Relaxed point defects in Ga4In2S5Se (Cc)

Each is one defect in a periodic cell, named by the atoms that it adds and removes. Nearby atoms may have rearranged, and its site needn't be the most stable one. Unless it was free, the lattice is the bulk crystal's, which may come from another functional.

One interstitial S atom (Ga24In12S31Se6, charge -4), loosely relaxed in r2SCAN+rVV10:
73
Lattice="11.097 0 -0.0008 5.5485 9.6264 -0.0004 -0.0235 0 15.9709" pbc="T T T"
S 9.359 1.202 0.958
S 7.283 4.543 1.315
Se 5.692 0.997 1.417
Se 11.328 4.354 1.42
S 1.851 1.144 1.548
Se 5.607 7.652 1.521
S 3.781 4.473 1.613
S 9.319 7.663 1.609
S 12.889 7.613 1.683
Ga 5.634 5.476 2.645
Ga 13.078 5.519 2.594
Ga 7.508 8.703 2.585
In 9.214 5.306 2.728
In 14.735 9.062 2.733
In 3.829 2.226 2.848
Ga 11.097 8.637 2.8
Ga 11.406 2.345 2.853
Ga 6.763 2.761 2.954
S 9.128 2.528 3.507
Ga 5.694 5.2 5.097
In 12.996 5.361 5.178
In 7.464 8.592 5.212
Ga 11.172 2.111 5.34
Ga 9.201 5.273 5.325
Ga 11.066 8.578 5.293
Ga 14.878 8.666 5.335
In 7.384 1.562 5.359
Ga 3.699 2.056 5.45
S 5.526 7.322 6.206
S 3.881 4.228 6.286
S 7.399 4.23 6.315
S 11.052 4.247 6.343
S 12.978 7.634 6.308
S 9.341 7.345 6.393
S 1.862 1.151 6.524
S 5.17 0.8 6.671
S 9.669 0.888 6.655
Se 5.602 5.303 9.386
Se 11.114 8.492 9.406
S 3.692 1.911 9.523
S 7.284 2.003 9.528
Se 11.06 2.081 9.5
S 9.246 5.103 9.504
S 12.8 5.253 9.469
S 14.789 8.33 9.508
S 7.225 8.473 9.495
Ga 12.979 7.334 10.449
Ga 1.822 0.935 10.476
Ga 7.405 4.071 10.461
Ga 5.534 1.002 10.627
Ga 11.068 4.195 10.641
Ga 5.465 7.421 10.632
In 3.628 4.148 10.663
In 9.14 7.332 10.668
In 9.143 0.868 11.218
In 12.903 7.359 13.039
In 1.812 0.906 13.068
Ga 5.506 0.947 13.103
In 7.417 4.097 13.065
Ga 11.07 4.199 13.107
Ga 5.515 7.361 13.113
Ga 3.642 4.15 13.253
Ga 9.178 7.348 13.267
S 3.762 2.043 14.235
S 11.085 2.163 14.237
S 5.451 5.275 14.184
S 10.961 8.509 14.214
S 7.202 1.95 14.346
S 12.889 5.125 14.253
S 9.333 5.255 14.274
S 7.324 8.302 14.289
S 14.849 8.194 14.394
Ga 9.219 0.835 14.768

One interstitial S atom (Ga24In12S31Se6, charge +1, atomic moments summing to 0.6 μB), loosely relaxed in r2SCAN+rVV10:
73
Lattice="11.097 0 -0.0008 5.5485 9.6264 -0.0004 -0.0235 0 15.9709" pbc="T T T"
In 3.764 2.155 1.118
S 3.615 4.586 1.104
S 7.519 4.149 1.315
Se 5.89 0.832 1.447
Se 5.72 7.469 1.457
S 1.718 0.951 1.612
Se 11.219 4.173 1.589
S 9.344 7.549 1.633
S 9.389 1.12 1.658
S 12.902 7.413 1.7
Ga 5.641 5.188 2.078
Ga 7.571 2.202 2.597
Ga 13.091 5.293 2.668
Ga 7.557 8.525 2.682
Ga 11.154 2.091 2.847
In 9.201 5.323 2.847
Ga 11.128 8.434 2.832
In 14.844 8.527 2.87
S 5.159 4.327 4.064
In 7.42 2.232 5.195
Ga 11.119 2.071 5.316
In 13.126 5.271 5.292
In 7.465 8.544 5.278
Ga 11.132 8.527 5.287
Ga 3.67 2.296 5.45
Ga 9.24 5.331 5.475
Ga 14.815 8.549 5.462
Ga 5.547 5.227 6.087
S 5.484 1.023 6.264
S 11.059 4.181 6.328
S 9.352 1.02 6.418
S 1.82 1.139 6.44
S 9.41 7.429 6.443
S 12.943 7.575 6.405
S 5.518 7.465 6.51
S 7.549 4.291 6.704
S 3.662 4.189 6.924
Se 11.108 2.217 9.495
Se 11.116 8.639 9.493
S 7.212 2.164 9.638
S 9.226 5.232 9.625
Se 5.569 5.427 9.58
S 14.767 8.432 9.629
S 7.222 8.591 9.627
S 3.671 1.993 9.655
S 12.755 5.391 9.654
Ga 1.809 1.036 10.618
Ga 7.403 4.234 10.632
Ga 12.917 7.471 10.632
In 9.155 1.044 10.798
Ga 5.484 1.092 10.777
In 3.578 4.232 10.793
Ga 11.017 4.308 10.774
In 9.161 7.468 10.788
Ga 5.482 7.557 10.788
In 1.708 1.018 13.219
In 7.367 4.258 13.219
Ga 11.007 4.281 13.242
In 12.891 7.489 13.231
Ga 5.531 1.025 13.256
Ga 5.473 7.52 13.263
Ga 9.172 1.05 13.404
Ga 3.595 4.322 13.387
Ga 9.172 7.473 13.38
S 5.403 5.43 14.323
S 7.305 2.011 14.4
S 3.73 2.156 14.384
S 10.924 2.231 14.383
S 12.822 5.232 14.378
S 9.299 5.387 14.399
S 7.316 8.422 14.407
S 10.934 8.626 14.382
S 14.84 8.588 14.427

One interstitial S atom (Ga24In12S31Se6, charge +3, atomic moments summing to 0.6 μB), loosely relaxed in r2SCAN+rVV10:
73
Lattice="11.097 0 -0.0008 5.5485 9.6264 -0.0004 -0.0235 0 15.9709" pbc="T T T"
In 3.529 2.149 0.979
S 7.461 4.378 1.059
S 3.549 4.596 1.138
Se 5.706 0.899 1.409
S 1.485 0.971 1.556
Se 11.172 4.217 1.561
Se 5.585 7.514 1.55
S 12.827 7.484 1.636
S 9.286 7.62 1.615
S 9.096 1.341 2.039
Ga 5.557 5.198 2.027
Ga 7.179 2.522 2.337
Ga 13.01 5.382 2.622
Ga 7.486 8.59 2.661
In 9.132 5.371 2.769
Ga 11.079 8.471 2.823
Ga 11.096 2.207 2.914
In 14.683 8.583 2.917
S 5.785 3.831 3.882
In 13.091 5.31 5.246
In 7.516 8.553 5.237
Ga 11.212 2.105 5.346
Ga 3.784 2.243 5.264
Ga 11.19 8.472 5.279
Ga 9.283 5.286 5.402
Ga 14.795 8.467 5.472
Ga 5.664 5.068 5.908
S 5.496 0.957 6.265
S 11.091 4.198 6.348
S 5.558 7.306 6.302
S 1.947 1.162 6.378
S 9.437 7.387 6.377
S 12.946 7.539 6.471
S 9.642 0.837 6.603
S 3.751 4.144 6.673
S 7.622 4.46 6.86
In 7.54 1.996 7.098
Se 11.127 2.228 9.479
Se 5.573 5.413 9.531
Se 11.133 8.619 9.465
S 3.692 2.001 9.608
S 9.276 5.239 9.634
S 12.786 5.385 9.613
S 14.783 8.419 9.612
S 7.228 8.575 9.555
S 7.274 2.138 9.678
Ga 1.832 1.009 10.559
Ga 7.426 4.313 10.616
Ga 12.936 7.451 10.624
Ga 5.424 1.029 10.765
In 9.277 0.981 10.85
In 3.593 4.234 10.778
Ga 11.071 4.311 10.775
Ga 5.512 7.543 10.761
In 9.154 7.488 10.771
In 1.686 0.996 13.162
In 7.364 4.255 13.203
Ga 11.034 4.277 13.228
Ga 5.483 7.52 13.248
In 12.897 7.488 13.22
Ga 5.539 1.014 13.25
Ga 9.186 1.039 13.444
Ga 3.588 4.345 13.362
Ga 9.167 7.495 13.36
S 3.703 2.16 14.328
S 5.403 5.429 14.301
S 9.309 5.392 14.339
S 7.303 2.013 14.38
S 10.941 2.229 14.376
S 12.828 5.238 14.378
S 7.314 8.427 14.401
S 10.939 8.628 14.368
S 14.847 8.573 14.431

One interstitial S atom (Ga24In12S31Se6, charge -1, atomic moments summing to 0.6 μB), loosely relaxed in r2SCAN+rVV10:
73
Lattice="11.097 0 -0.0008 5.5485 9.6264 -0.0004 -0.0235 0 15.9709" pbc="T T T"
S 1.748 1.406 1.191
S 9.407 7.548 1.377
Se 5.634 7.447 1.459
Se 5.586 1.064 1.612
S 9.309 1.252 1.645
Se 11.174 4.326 1.575
S 3.761 4.55 1.606
S 7.305 4.302 1.711
S 12.875 7.574 1.679
Ga 7.57 8.832 1.874
Ga 11.201 2.15 2.749
Ga 7.466 2.198 2.674
Ga 13.024 5.476 2.652
In 3.578 2.307 2.843
Ga 5.574 5.38 2.844
Ga 11.031 8.537 2.775
In 14.842 8.661 2.836
In 9.186 5.507 2.901
S 7.861 9.497 3.958
In 7.426 7.542 5.168
Ga 11.29 2.036 5.278
In 7.441 2.102 5.256
Ga 5.496 5.291 5.336
In 13.007 5.37 5.261
Ga 10.997 8.512 5.256
Ga 14.82 8.571 5.424
Ga 3.557 2.184 5.483
Ga 9.351 5.286 5.51
S 5.421 0.989 6.28
S 9.428 1.032 6.389
S 11.101 4.142 6.377
S 7.387 4.354 6.421
S 12.903 7.662 6.364
S 3.813 4.264 6.52
S 5.34 7.337 6.527
S 9.492 7.333 6.613
S 1.84 1.343 6.662
Se 11.109 2.236 9.504
Se 5.587 5.435 9.518
Se 11.131 8.656 9.5
S 3.697 2.026 9.618
S 7.23 2.191 9.586
S 9.232 5.237 9.618
S 12.776 5.4 9.589
S 14.78 8.442 9.625
S 7.229 8.6 9.599
Ga 1.836 1.051 10.591
Ga 7.395 4.247 10.618
Ga 12.931 7.46 10.615
Ga 5.512 1.131 10.763
In 9.147 1.063 10.782
In 3.603 4.269 10.774
Ga 11.048 4.339 10.759
Ga 5.503 7.546 10.764
In 9.162 7.483 10.772
In 1.803 1.095 13.196
Ga 5.511 1.106 13.237
In 7.356 4.265 13.215
Ga 11.046 4.318 13.234
Ga 5.485 7.516 13.239
In 12.907 7.479 13.217
Ga 9.16 1.079 13.374
Ga 3.626 4.294 13.372
Ga 9.192 7.498 13.37
S 10.935 2.248 14.312
S 5.408 5.448 14.326
S 10.962 8.666 14.329
S 7.319 2.031 14.412
S 3.772 2.194 14.362
S 12.869 5.237 14.399
S 9.305 5.399 14.371
S 7.324 8.461 14.362
S 14.855 8.609 14.384

In in place of one Ga atom (Ga23In13S30Se6, charge -2), relaxed in r2SCAN+rVV10:
72
Lattice="11.097 0 -0.0008 5.5485 9.6264 -0.0004 -0.0235 0 15.9709" pbc="T T T"
S 8.999 1.091 1.281
Se 11.159 4.253 1.434
S 1.64 1.033 1.483
Se 5.361 1.127 1.643
S 7.283 4.276 1.629
Se 5.617 7.399 1.555
S 12.8 7.569 1.56
S 3.684 4.403 1.681
S 9.263 7.631 1.666
Ga 10.816 2.022 2.545
Ga 7.357 2.127 2.536
Ga 12.933 5.478 2.596
Ga 7.417 8.674 2.599
Ga 5.521 5.283 2.788
In 9.242 5.372 2.809
Ga 11.083 8.617 2.773
In 14.729 8.677 2.762
In 3.183 2.32 3.109
In 11.642 2.322 5.04
In 7.688 2.101 5.143
In 13.026 5.242 5.178
In 7.519 8.669 5.222
Ga 5.619 5.298 5.253
Ga 11.25 8.551 5.262
Ga 9.334 5.393 5.406
Ga 14.876 8.624 5.382
Ga 3.948 2.008 5.572
S 7.463 4.373 6.344
S 5.564 7.408 6.275
S 9.579 1.028 6.392
S 3.92 4.227 6.439
S 9.449 7.496 6.365
S 13.061 7.556 6.361
S 5.814 0.942 6.456
S 11.048 4.381 6.515
S 2.138 1.053 6.705
Se 11.153 2.219 9.484
Se 5.61 5.431 9.469
Se 11.156 8.633 9.477
S 3.724 2.021 9.632
S 7.259 2.181 9.611
S 9.262 5.226 9.621
S 12.81 5.382 9.612
S 14.815 8.432 9.614
S 7.261 8.58 9.608
Ga 1.863 1.033 10.599
Ga 7.407 4.255 10.61
Ga 12.962 7.457 10.607
In 9.192 1.049 10.774
Ga 5.532 1.099 10.763
In 3.656 4.27 10.777
Ga 11.075 4.313 10.76
Ga 5.529 7.517 10.76
In 9.201 7.468 10.781
In 1.824 1.051 13.204
Ga 5.512 1.073 13.241
In 7.364 4.267 13.208
Ga 11.065 4.291 13.238
Ga 5.523 7.485 13.237
In 12.92 7.476 13.21
Ga 9.193 1.06 13.376
Ga 3.66 4.275 13.373
Ga 9.209 7.481 13.377
S 10.97 2.222 14.326
S 7.33 2.019 14.375
S 3.775 2.175 14.366
S 12.894 5.225 14.376
S 5.422 5.429 14.354
S 9.325 5.38 14.371
S 7.346 8.429 14.378
S 10.976 8.641 14.35
S 14.888 8.581 14.365

In in place of one Ga atom (Ga23In13S30Se6, charge -1, atomic moments summing to 0.4 μB), loosely relaxed in r2SCAN+rVV10:
72
Lattice="11.097 0 -0.0008 5.5485 9.6264 -0.0004 -0.0235 0 15.9709" pbc="T T T"
Se 11.194 4.263 1.427
S 1.77 1.041 1.521
S 9.225 1.181 1.486
Se 5.654 7.424 1.531
Se 5.571 1.07 1.559
S 7.317 4.286 1.636
S 3.748 4.437 1.615
S 12.862 7.546 1.582
S 9.312 7.63 1.636
Ga 11.088 2.115 2.569
Ga 7.457 2.181 2.601
Ga 12.994 5.436 2.59
Ga 7.469 8.631 2.608
Ga 5.559 5.321 2.78
In 9.264 5.392 2.811
Ga 11.128 8.574 2.774
In 14.782 8.644 2.795
In 3.545 2.25 2.894
In 7.513 2.133 5.213
In 11.251 2.19 5.169
In 12.99 5.253 5.175
In 7.475 8.606 5.216
Ga 5.588 5.328 5.256
Ga 11.177 8.547 5.257
Ga 9.288 5.398 5.411
Ga 14.811 8.581 5.403
Ga 3.783 2.107 5.466
S 5.516 7.417 6.317
S 5.602 0.975 6.395
S 3.881 4.234 6.425
S 7.418 4.404 6.375
S 9.409 7.489 6.39
S 12.98 7.543 6.36
S 9.375 0.989 6.478
S 1.988 1.115 6.547
S 11.021 4.339 6.478
Se 11.142 2.218 9.496
Se 5.599 5.435 9.485
Se 11.148 8.637 9.487
S 3.711 2.019 9.621
S 7.247 2.179 9.601
S 9.256 5.227 9.614
S 12.801 5.384 9.606
S 14.806 8.435 9.61
S 7.255 8.585 9.596
Ga 1.858 1.03 10.6
Ga 7.406 4.25 10.607
Ga 12.959 7.457 10.605
In 9.177 1.049 10.782
Ga 5.522 1.105 10.762
In 3.641 4.264 10.779
Ga 11.067 4.32 10.761
Ga 5.526 7.53 10.763
In 9.187 7.467 10.783
In 1.837 1.048 13.2
Ga 5.526 1.072 13.242
In 7.383 4.258 13.204
Ga 11.07 4.288 13.237
Ga 5.533 7.487 13.238
In 12.935 7.47 13.206
Ga 9.205 1.052 13.379
Ga 3.665 4.267 13.374
Ga 9.212 7.475 13.376
S 10.982 2.219 14.325
S 5.434 5.423 14.342
S 10.985 8.635 14.34
S 7.347 2.011 14.389
S 3.787 2.17 14.374
S 12.901 5.222 14.375
S 9.33 5.377 14.376
S 7.354 8.432 14.382
S 14.892 8.577 14.378

In in place of one Se atom (Ga24In13S30Se5, charge +1), relaxed in r2SCAN+rVV10:
72
Lattice="11.097 0 -0.0008 5.5485 9.6264 -0.0004 -0.0235 0 15.9709" pbc="T T T"
In 5.034 1.013 0.453
Se 11.22 4.183 1.496
Se 5.907 7.251 1.517
S 9.333 1.054 1.639
S 1.766 1.044 1.676
S 3.765 4.373 1.654
S 13 7.471 1.66
S 9.598 7.837 1.745
S 7.286 3.872 1.751
Ga 13.012 5.387 2.641
In 9.242 5.346 2.75
Ga 7.614 8.58 2.665
Ga 7.361 1.622 2.757
Ga 11.066 2.095 2.79
Ga 5.661 5.165 2.798
In 15.03 8.444 2.805
In 3.648 2.197 2.906
Ga 11.517 8.798 2.924
In 13.03 5.346 5.24
In 7.556 2.081 5.322
Ga 11.157 2.103 5.267
Ga 5.657 5.285 5.268
In 7.532 8.521 5.257
Ga 9.295 5.357 5.379
Ga 11.261 8.521 5.37
Ga 14.947 8.502 5.416
Ga 3.858 2.077 5.543
S 11.066 4.185 6.335
S 1.911 1.176 6.382
S 3.895 4.207 6.402
S 7.47 4.373 6.42
S 5.61 7.34 6.389
S 9.479 7.409 6.433
S 9.527 0.941 6.471
S 5.581 0.954 6.52
S 13.091 7.556 6.471
S 7.209 2.232 9.545
Se 11.044 2.273 9.493
Se 5.544 5.469 9.49
Se 11.068 8.632 9.463
S 3.599 2.081 9.576
S 9.177 5.267 9.648
S 12.7 5.433 9.591
S 14.737 8.471 9.64
S 7.176 8.615 9.581
Ga 1.758 1.066 10.557
Ga 5.453 1.154 10.595
Ga 7.33 4.273 10.619
Ga 12.881 7.492 10.607
In 3.552 4.327 10.732
In 9.092 1.092 10.79
Ga 10.992 4.361 10.778
In 9.099 7.513 10.785
Ga 5.458 7.561 10.77
Ga 5.452 1.147 13.038
In 1.652 1.071 13.149
In 7.277 4.316 13.232
In 12.879 7.497 13.218
Ga 10.972 4.335 13.26
Ga 3.554 4.4 13.324
Ga 5.447 7.545 13.259
Ga 9.108 1.083 13.399
Ga 9.075 7.52 13.387
S 3.682 2.221 14.185
S 10.885 8.76 14.274
S 7.187 2.019 14.38
S 10.868 2.263 14.36
S 12.802 5.268 14.413
S 9.234 5.435 14.412
S 5.329 5.48 14.359
S 7.257 8.503 14.417
S 14.801 8.622 14.414

In in place of one Se atom (Ga24In13S30Se5, charge +3), relaxed in r2SCAN+rVV10:
72
Lattice="11.097 0 -0.0008 5.5485 9.6264 -0.0004 -0.0235 0 15.9709" pbc="T T T"
In 5.585 1.002 0.373
Se 11.169 4.208 1.418
Se 5.64 7.411 1.463
S 1.77 1.064 1.572
S 9.223 1.182 1.56
S 7.253 4.217 1.559
S 3.727 4.378 1.587
S 12.797 7.518 1.593
S 9.311 7.695 1.576
Ga 12.96 5.368 2.576
Ga 7.421 8.607 2.611
Ga 11.095 2.136 2.712
Ga 7.59 2.279 2.717
Ga 5.529 5.329 2.742
In 9.222 5.379 2.728
In 14.785 8.577 2.791
In 3.625 2.197 2.852
Ga 11.078 8.262 2.93
Ga 11.091 2.145 5.202
Ga 5.548 5.353 5.214
In 12.942 5.357 5.19
In 7.405 8.553 5.21
In 7.403 2.133 5.329
Ga 9.235 5.364 5.35
Ga 11.103 8.535 5.406
Ga 14.797 8.558 5.387
Ga 3.727 2.128 5.483
S 1.813 1.2 6.341
S 3.811 4.246 6.349
S 10.996 4.202 6.309
S 5.466 7.4 6.345
S 5.477 0.982 6.433
S 9.39 1.026 6.374
S 7.362 4.419 6.353
S 9.342 7.43 6.409
S 12.945 7.581 6.409
Se 11.138 2.224 9.548
Se 5.589 5.435 9.549
Se 11.147 8.588 9.483
S 3.673 2.045 9.582
S 7.289 2.192 9.571
S 9.26 5.237 9.68
S 12.804 5.372 9.663
S 14.814 8.43 9.663
S 7.258 8.591 9.665
Ga 1.863 1.046 10.63
Ga 5.519 1.116 10.59
Ga 7.405 4.243 10.625
Ga 12.964 7.451 10.633
In 9.171 1.047 10.812
In 3.637 4.245 10.826
Ga 11.068 4.319 10.82
Ga 5.525 7.532 10.82
In 9.192 7.477 10.832
Ga 5.522 1.095 13.039
In 1.792 1.029 13.241
In 7.363 4.312 13.237
In 12.981 7.439 13.246
Ga 11.063 4.285 13.296
Ga 5.52 7.501 13.306
Ga 9.235 1.016 13.422
Ga 3.665 4.314 13.438
Ga 9.16 7.473 13.442
S 10.991 8.729 14.335
S 7.281 1.972 14.376
S 3.858 2.126 14.381
S 10.967 2.213 14.402
S 5.433 5.436 14.42
S 9.321 5.385 14.447
S 12.893 5.217 14.464
S 7.339 8.443 14.469
S 14.878 8.579 14.466

In in place of one Se atom (Ga24In13S30Se5, charge -1), relaxed in r2SCAN+rVV10:
72
Lattice="11.097 0 -0.0008 5.5485 9.6264 -0.0004 -0.0235 0 15.9709" pbc="T T T"
In 5.546 0.878 0.58
Se 11.179 4.224 1.564
Se 5.84 7.335 1.571
S 1.708 1.122 1.725
S 9.236 1.154 1.728
S 3.715 4.456 1.671
S 12.938 7.47 1.734
S 7.238 3.97 1.833
S 9.519 7.906 1.796
In 3.931 2.115 2.725
Ga 13.013 5.38 2.702
Ga 7.546 8.691 2.699
Ga 11.049 2.124 2.847
Ga 5.562 5.233 2.838
In 9.21 5.436 2.782
In 14.939 8.524 2.832
Ga 7.224 1.682 2.862
Ga 11.492 8.869 2.968
Ga 11.079 2.14 5.32
Ga 5.536 5.345 5.314
In 12.986 5.371 5.29
In 7.448 8.63 5.288
In 7.41 2.13 5.402
Ga 3.656 2.227 5.358
Ga 9.229 5.423 5.397
Ga 11.16 8.627 5.399
Ga 14.842 8.574 5.445
S 10.983 4.242 6.373
S 7.389 4.452 6.439
S 5.52 7.421 6.406
S 9.407 1.003 6.523
S 5.395 1.054 6.511
S 1.805 1.243 6.464
S 3.824 4.286 6.513
S 9.392 7.477 6.456
S 12.989 7.621 6.491
Se 5.569 5.426 9.436
S 7.235 2.169 9.536
Se 11.108 2.224 9.46
S 9.242 5.193 9.543
S 7.203 8.596 9.519
Se 11.114 8.607 9.453
S 3.659 2.022 9.563
S 12.757 5.371 9.552
S 14.776 8.425 9.566
Ga 1.819 1.024 10.547
Ga 7.381 4.247 10.538
Ga 5.489 1.106 10.646
Ga 12.935 7.437 10.559
In 9.152 1.036 10.731
In 3.602 4.266 10.718
Ga 11.037 4.315 10.729
In 9.113 7.436 10.683
Ga 5.495 7.524 10.712
In 1.764 1.025 13.141
Ga 5.483 1.072 13.099
In 7.353 4.274 13.13
Ga 11.031 4.281 13.209
In 12.922 7.434 13.152
Ga 5.491 7.49 13.195
Ga 9.18 1.042 13.325
Ga 3.618 4.291 13.311
Ga 9.132 7.428 13.266
S 10.923 8.612 14.186
S 7.289 2.006 14.296
S 3.743 2.16 14.256
S 10.94 2.209 14.301
S 5.4 5.421 14.288
S 9.289 5.372 14.34
S 7.32 8.415 14.335
S 14.851 8.575 14.344
S 12.86 5.207 14.359

In in place of one Se atom (Ga24In13S30Se5, charge -3), loosely relaxed in r2SCAN+rVV10:
72
Lattice="11.097 0 -0.0008 5.5485 9.6264 -0.0004 -0.0235 0 15.9709" pbc="T T T"
In 5.699 0.933 0.786
Se 11.207 4.204 1.629
Se 5.559 7.426 1.594
S 9.229 7.54 1.638
S 1.728 1.033 1.686
S 9.354 1.237 1.679
S 3.735 4.377 1.684
S 7.335 4.361 1.666
S 12.813 7.453 1.685
Ga 7.279 2.102 2.49
Ga 7.438 8.569 2.618
In 3.958 1.975 2.688
Ga 13.058 5.402 2.661
Ga 11.049 8.754 2.712
Ga 5.546 5.286 2.789
In 14.677 8.657 2.828
Ga 11.143 2.08 2.851
In 9.233 5.4 2.899
In 7.447 2.162 5.135
Ga 11.089 8.501 5.221
In 7.443 8.563 5.231
Ga 11.105 2.1 5.323
Ga 3.693 2.151 5.307
Ga 5.552 5.316 5.274
In 12.984 5.367 5.252
Ga 14.759 8.599 5.429
Ga 9.219 5.378 5.484
S 5.482 0.987 6.332
S 5.456 7.416 6.336
S 1.842 1.172 6.442
S 3.832 4.23 6.446
S 11.022 4.2 6.398
S 9.375 1.026 6.493
S 7.353 4.415 6.469
S 9.336 7.45 6.512
S 12.932 7.609 6.469
Se 5.591 5.429 9.418
Se 11.139 2.232 9.484
S 7.232 8.604 9.518
Se 11.125 8.636 9.505
S 3.71 2.017 9.625
S 7.242 2.173 9.616
S 9.279 5.198 9.578
S 12.784 5.383 9.594
S 14.788 8.44 9.564
Ga 1.845 1.021 10.579
Ga 7.398 4.281 10.578
Ga 12.957 7.457 10.599
In 9.121 7.438 10.741
Ga 5.518 7.531 10.703
In 9.19 1.037 10.776
Ga 5.518 1.104 10.77
In 3.642 4.281 10.761
Ga 11.071 4.317 10.765
In 1.811 1.053 13.178
In 7.4 4.252 13.173
Ga 11.069 4.292 13.246
Ga 5.515 7.493 13.189
In 12.887 7.477 13.206
Ga 5.506 1.079 13.257
Ga 9.22 7.456 13.33
Ga 9.186 1.086 13.373
Ga 3.641 4.274 13.361
S 10.976 2.221 14.328
S 5.429 5.434 14.296
S 7.342 8.417 14.33
S 14.876 8.585 14.34
S 7.312 2.01 14.433
S 3.76 2.174 14.38
S 12.889 5.229 14.391
S 9.325 5.375 14.359
S 10.955 8.657 14.392

In in place of one Se atom (Ga24In13S30Se5, charge +2, atomic moments summing to 0.6 μB), relaxed in r2SCAN+rVV10:
72
Lattice="11.097 0 -0.0008 5.5485 9.6264 -0.0004 -0.0235 0 15.9709" pbc="T T T"
In 5.829 0.749 0.37
Se 11.159 4.22 1.464
Se 5.627 7.46 1.495
S 7.235 4.251 1.64
S 3.735 4.402 1.65
S 9.314 7.724 1.647
S 1.81 1.107 1.67
S 9.145 1.236 1.667
S 12.771 7.545 1.677
Ga 12.966 5.356 2.627
Ga 7.416 8.643 2.653
Ga 11.097 2.153 2.771
Ga 7.409 2.278 2.809
Ga 5.514 5.381 2.789
In 9.215 5.386 2.78
In 14.774 8.614 2.837
In 3.869 2.144 2.857
Ga 11.058 8.311 3.029
In 12.948 5.366 5.236
Ga 11.085 2.155 5.257
Ga 5.538 5.386 5.266
In 7.403 8.585 5.253
In 7.395 2.163 5.418
Ga 9.234 5.39 5.4
Ga 14.793 8.581 5.433
Ga 3.702 2.175 5.483
Ga 11.096 8.584 5.495
S 9.388 1.04 6.441
S 1.806 1.222 6.395
S 10.994 4.221 6.355
S 3.812 4.282 6.417
S 7.358 4.464 6.414
S 5.464 7.434 6.392
S 5.447 1.027 6.511
S 9.332 7.453 6.466
S 12.943 7.597 6.456
S 3.672 2.028 9.546
S 7.28 2.174 9.532
Se 11.144 2.212 9.506
Se 5.583 5.421 9.507
Se 11.141 8.581 9.465
S 9.262 5.206 9.594
S 12.803 5.353 9.601
S 14.811 8.417 9.594
S 7.24 8.589 9.595
Ga 1.865 1.03 10.596
Ga 5.511 1.11 10.578
Ga 7.41 4.233 10.566
Ga 12.972 7.429 10.573
In 9.16 7.441 10.745
In 9.176 1.028 10.751
In 3.63 4.23 10.788
Ga 11.064 4.311 10.766
Ga 5.516 7.527 10.766
Ga 5.504 1.09 13.018
In 1.821 1.021 13.208
In 7.37 4.304 13.17
Ga 11.063 4.274 13.246
In 12.998 7.402 13.169
Ga 9.246 1.007 13.349
Ga 9.133 7.423 13.339
Ga 5.511 7.49 13.255
Ga 3.663 4.266 13.397
S 10.98 8.644 14.17
S 7.314 1.974 14.276
S 10.975 2.198 14.344
S 3.855 2.109 14.363
S 12.895 5.198 14.412
S 5.432 5.418 14.356
S 9.32 5.364 14.396
S 7.341 8.416 14.406
S 14.87 8.571 14.408

In in place of one Se atom (Ga24In13S30Se5, charge -2, atomic moments summing to 0.6 μB), loosely relaxed in r2SCAN+rVV10:
72
Lattice="11.097 0 -0.0008 5.5485 9.6264 -0.0004 -0.0235 0 15.9709" pbc="T T T"
In 5.607 0.93 0.685
Se 11.21 4.21 1.605
Se 5.716 7.395 1.581
S 1.747 1.089 1.726
S 9.292 1.202 1.719
S 3.747 4.437 1.695
S 12.907 7.457 1.719
S 9.389 7.693 1.724
S 7.317 4.183 1.757
Ga 7.224 1.887 2.697
In 3.975 2.077 2.73
Ga 13.045 5.392 2.697
Ga 7.52 8.63 2.658
Ga 5.583 5.282 2.823
In 9.236 5.427 2.836
In 14.835 8.59 2.845
Ga 11.319 8.849 2.834
Ga 11.106 2.102 2.856
In 7.44 2.145 5.287
Ga 11.114 2.126 5.328
Ga 5.57 5.346 5.306
In 13.01 5.377 5.283
In 7.471 8.599 5.258
Ga 11.157 8.582 5.314
Ga 3.694 2.198 5.351
Ga 9.25 5.401 5.432
Ga 14.829 8.586 5.451
S 5.453 1.03 6.446
S 11.028 4.227 6.392
S 5.519 7.429 6.39
S 9.41 1.02 6.513
S 1.842 1.208 6.46
S 3.853 4.271 6.492
S 7.395 4.437 6.459
S 9.393 7.468 6.477
S 12.985 7.621 6.492
Se 5.564 5.419 9.422
Se 11.103 2.218 9.461
S 7.2 8.588 9.514
Se 11.1 8.618 9.466
S 3.665 2.007 9.584
S 7.218 2.165 9.56
S 9.236 5.192 9.557
S 12.747 5.372 9.561
S 14.763 8.422 9.561
Ga 1.81 1.013 10.554
Ga 7.369 4.251 10.555
Ga 12.922 7.442 10.568
In 9.147 1.03 10.74
Ga 5.488 1.1 10.701
In 3.6 4.264 10.72
Ga 11.031 4.307 10.739
In 9.105 7.435 10.705
Ga 5.487 7.518 10.704
In 7.355 4.257 13.148
In 1.763 1.029 13.152
Ga 5.474 1.069 13.169
Ga 11.026 4.279 13.22
In 12.89 7.447 13.169
Ga 5.482 7.483 13.189
Ga 9.168 1.055 13.335
Ga 3.609 4.28 13.316
Ga 9.148 7.435 13.294
S 3.725 2.165 14.295
S 10.937 2.208 14.31
S 5.391 5.418 14.287
S 9.286 5.368 14.347
S 7.308 8.41 14.332
S 10.92 8.62 14.268
S 14.844 8.575 14.337
S 7.288 2.002 14.35
S 12.854 5.209 14.363
